Relaxed structures: Fm-3m VN(100) on P4/nmm ZrS(001)

8 cells of VN(100) on 5 of ZrS(001), with [010] along [120]; the film is strained by −2.0% and −2.0% in the plane and +1.4% along its normal. The learned potential PET-MAD placed the film on the substrate, for up to three pairs of terminations. DFT then relaxed up to 6 Å on each side of the interface, with the rest of the substrate held and the rest of the film rigid, and the same atoms of each slab alone.

The interface (48 N, 30 S, 48 V and 30 Zr atoms), relaxed in r2SCAN+rVV10:
156
Lattice="3.592 7.1841 0 -7.1841 3.592 0 0 0 43.2" pbc="T T F"
S -5.395 3.582 7.587
S -1.803 3.582 7.587
S 1.79 3.582 7.587
S -1.803 7.174 7.587
S 1.79 7.174 7.587
Zr -0.006 1.785 8.311
Zr -3.598 5.377 8.311
Zr -0.006 5.377 8.311
Zr -3.598 8.969 8.311
Zr -0.006 8.969 8.311
Zr -5.389 3.581 10.254
Zr -1.797 3.581 10.254
Zr -5.389 7.173 10.254
Zr -1.797 7.173 10.254
Zr 1.796 7.173 10.254
S 0.001 1.786 10.965
S -3.592 5.378 10.965
S 0 5.378 10.965
S -3.591 8.97 10.965
S 0 8.97 10.965
S -5.388 3.592 13.283
S -1.796 3.592 13.283
S 1.796 3.592 13.283
S -1.796 7.184 13.283
S 1.796 7.184 13.283
Zr -3.592 1.796 13.906
Zr 0 1.796 13.906
Zr -3.592 5.388 13.906
Zr 0 5.388 13.906
Zr -3.592 8.98 13.906
Zr -5.388 3.592 15.973
Zr -1.796 3.592 15.973
Zr 1.796 3.592 15.973
Zr -1.796 7.184 15.973
Zr 1.796 7.184 15.973
S -3.592 1.796 16.595
S 0 1.796 16.595
S -3.592 5.388 16.595
S 0 5.388 16.595
S -3.592 8.98 16.595
S -5.373 3.599 18.893
S -1.784 3.603 18.893
S -5.385 7.184 18.854
S -1.786 7.199 18.863
S 1.814 7.206 18.863
Zr -3.569 1.805 19.412
Zr 0.018 1.8 19.422
Zr -3.584 5.406 19.43
Zr 0.018 5.414 19.356
Zr -3.594 8.983 19.366
Zr 1.787 3.575 21.485
Zr -1.795 7.212 21.492
Zr 1.837 7.209 21.477
Zr -5.31 3.607 21.587
Zr -1.805 3.648 21.576
S 0.026 5.432 21.976
S -3.591 8.985 21.993
S -3.543 1.78 22.079
S 0.013 1.801 22.095
S -3.585 5.457 22.16
N -4.707 3.514 24.534
N -1.958 4.366 24.544
N 0.737 5.315 24.724
N -3.794 9.829 24.705
N -5.564 6.22 24.838
N -2.862 7.112 24.811
V -3.731 5.232 24.948
N -1.097 1.716 24.957
V -2.924 2.649 24.989
V -0.189 3.603 25.016
V -6.449 4.394 25.014
V -1.091 6.136 25.023
V 1.637 7.026 25.039
V -4.655 8.043 25.045
N -0.189 7.989 24.953
V -2.036 8.983 25.012
V -4.672 3.524 26.741
V -1.986 4.424 26.746
V 0.692 5.295 26.832
V -3.749 9.787 26.817
N -2.879 2.646 26.935
N -0.202 3.51 26.949
N -3.772 5.302 26.923
V -5.563 6.211 26.926
V -2.88 7.106 26.911
N -1.958 8.909 26.95
V -1.102 1.696 27.008
N -6.463 4.402 26.956
N -1.081 6.209 26.961
N 1.631 7.068 26.962
N -4.681 8.015 26.971
V -0.14 8.016 27.007
N -4.665 3.513 28.913
N -1.983 4.402 28.915
N -1.074 1.722 29.048
N 0.72 5.314 28.958
N -5.568 6.209 29.01
N -2.874 7.103 29.001
N -0.191 7.997 29.043
N -3.775 9.806 28.953
V -2.901 2.668 29.106
V -0.195 3.58 29.127
V -6.423 4.362 29.123
V -3.756 5.263 29.124
V -1.081 6.129 29.137
V 1.627 7.064 29.113
V -4.675 8.047 29.136
V -2.008 8.959 29.128
V -1.074 1.726 31.081
N -2.87 2.624 31.081
V -4.666 3.522 31.081
N -0.176 3.522 31.081
N -6.462 4.42 31.081
V -1.972 4.42 31.081
N -3.768 5.318 31.081
V 0.722 5.318 31.081
V -5.564 6.216 31.081
N -1.074 6.216 31.081
V -2.87 7.114 31.081
N 1.62 7.114 31.081
N -4.666 8.012 31.081
V -0.176 8.012 31.081
N -1.972 8.91 31.081
V -3.768 9.808 31.081
N -1.072 1.722 33.127
N -4.665 3.518 33.127
N -1.971 4.416 33.127
N 0.724 5.314 33.127
N -5.563 6.212 33.127
N -2.869 7.11 33.127
N -0.174 8.008 33.127
N -3.767 9.804 33.127
V -2.87 2.619 33.272
V -0.176 3.517 33.272
V -6.462 4.415 33.272
V -3.768 5.313 33.272
V -1.074 6.211 33.272
V 1.62 7.109 33.272
V -4.666 8.007 33.272
V -1.972 8.905 33.272
V -1.075 1.725 35.074
V -4.667 3.521 35.074
V -1.973 4.419 35.074
V 0.721 5.317 35.074
V -5.565 6.215 35.074
V -2.871 7.113 35.074
V -0.177 8.011 35.074
V -3.769 9.807 35.074
N -2.867 2.624 35.345
N -0.173 3.522 35.345
N -6.459 4.42 35.345
N -3.765 5.318 35.345
N -1.071 6.216 35.345
N 1.623 7.114 35.345
N -4.663 8.012 35.345
N -1.969 8.91 35.345

The strained slab of Fm-3m VN(100) alone (48 N and 48 V atoms), relaxed in r2SCAN+rVV10:
96
Lattice="3.592 7.1841 0 -7.1841 3.592 0 0 0 24" pbc="T T F"
N -4.405 3.859 6.598
N -1.71 4.766 6.599
N 0.983 5.655 6.598
N -3.506 10.154 6.599
N -0.813 2.07 6.845
N -5.301 6.556 6.846
N -2.609 7.458 6.845
N 0.087 8.352 6.846
V -2.626 3.036 6.979
V 0.06 3.927 6.998
V -6.174 4.698 6.998
V -3.49 5.588 6.979
V -0.786 6.494 6.998
V 1.898 7.384 6.979
V -4.422 8.424 6.979
V -1.736 9.315 6.998
V -4.443 3.859 8.764
V -1.669 4.769 8.764
V 0.945 5.655 8.764
V -3.465 10.157 8.764
N -2.622 3 8.878
N 0.097 3.846 8.919
N -6.209 4.782 8.92
N -3.491 5.628 8.878
N -0.821 6.578 8.919
N 1.897 7.424 8.878
N -4.418 8.388 8.878
N -1.699 9.234 8.919
V -0.871 2.053 9.011
V -5.241 6.577 9.012
V -2.667 7.441 9.011
V 0.147 8.373 9.012
N -4.355 3.884 10.893
N -1.759 4.742 10.893
N 1.034 5.68 10.893
N -3.555 10.13 10.893
N -0.748 2.091 11.001
V -2.591 2.905 11.024
V -3.522 5.72 11.023
N -5.365 6.535 11.002
N -2.544 7.478 11.002
V 1.866 7.516 11.024
V -4.387 8.292 11.024
N 0.023 8.331 11.002
V 0.05 3.986 11.107
V -6.164 4.636 11.109
V -0.775 6.432 11.109
V -1.746 9.374 11.107
V -0.81 2.072 13.03
N -2.607 2.97 13.03
V -4.403 3.868 13.03
N 0.087 3.868 13.03
N -6.199 4.766 13.03
V -1.709 4.766 13.03
N -3.505 5.664 13.03
V 0.986 5.664 13.03
V -5.301 6.562 13.03
N -0.81 6.562 13.03
V -2.607 7.46 13.03
N 1.884 7.46 13.03
N -4.402 8.358 13.03
V 0.088 8.358 13.03
N -1.708 9.256 13.03
V -3.505 10.154 13.03
N -0.809 2.068 15.076
N -4.401 3.864 15.076
N -1.707 4.762 15.076
N 0.987 5.66 15.076
N -5.299 6.558 15.076
N -2.605 7.456 15.076
N 0.089 8.354 15.076
N -3.503 10.15 15.076
V -2.607 2.965 15.221
V 0.087 3.863 15.221
V -6.199 4.761 15.221
V -3.505 5.659 15.221
V -0.811 6.557 15.221
V 1.883 7.455 15.221
V -4.403 8.353 15.221
V -1.709 9.251 15.221
V -0.812 2.071 17.023
V -4.404 3.867 17.023
V -1.71 4.765 17.023
V 0.984 5.663 17.023
V -5.302 6.561 17.023
V -2.608 7.459 17.023
V 0.086 8.357 17.023
V -3.506 10.153 17.023
N -2.604 2.97 17.294
N 0.09 3.868 17.294
N -6.196 4.766 17.294
N -3.502 5.664 17.294
N -0.808 6.562 17.294
N 1.886 7.46 17.294
N -4.4 8.358 17.294
N -1.706 9.256 17.294
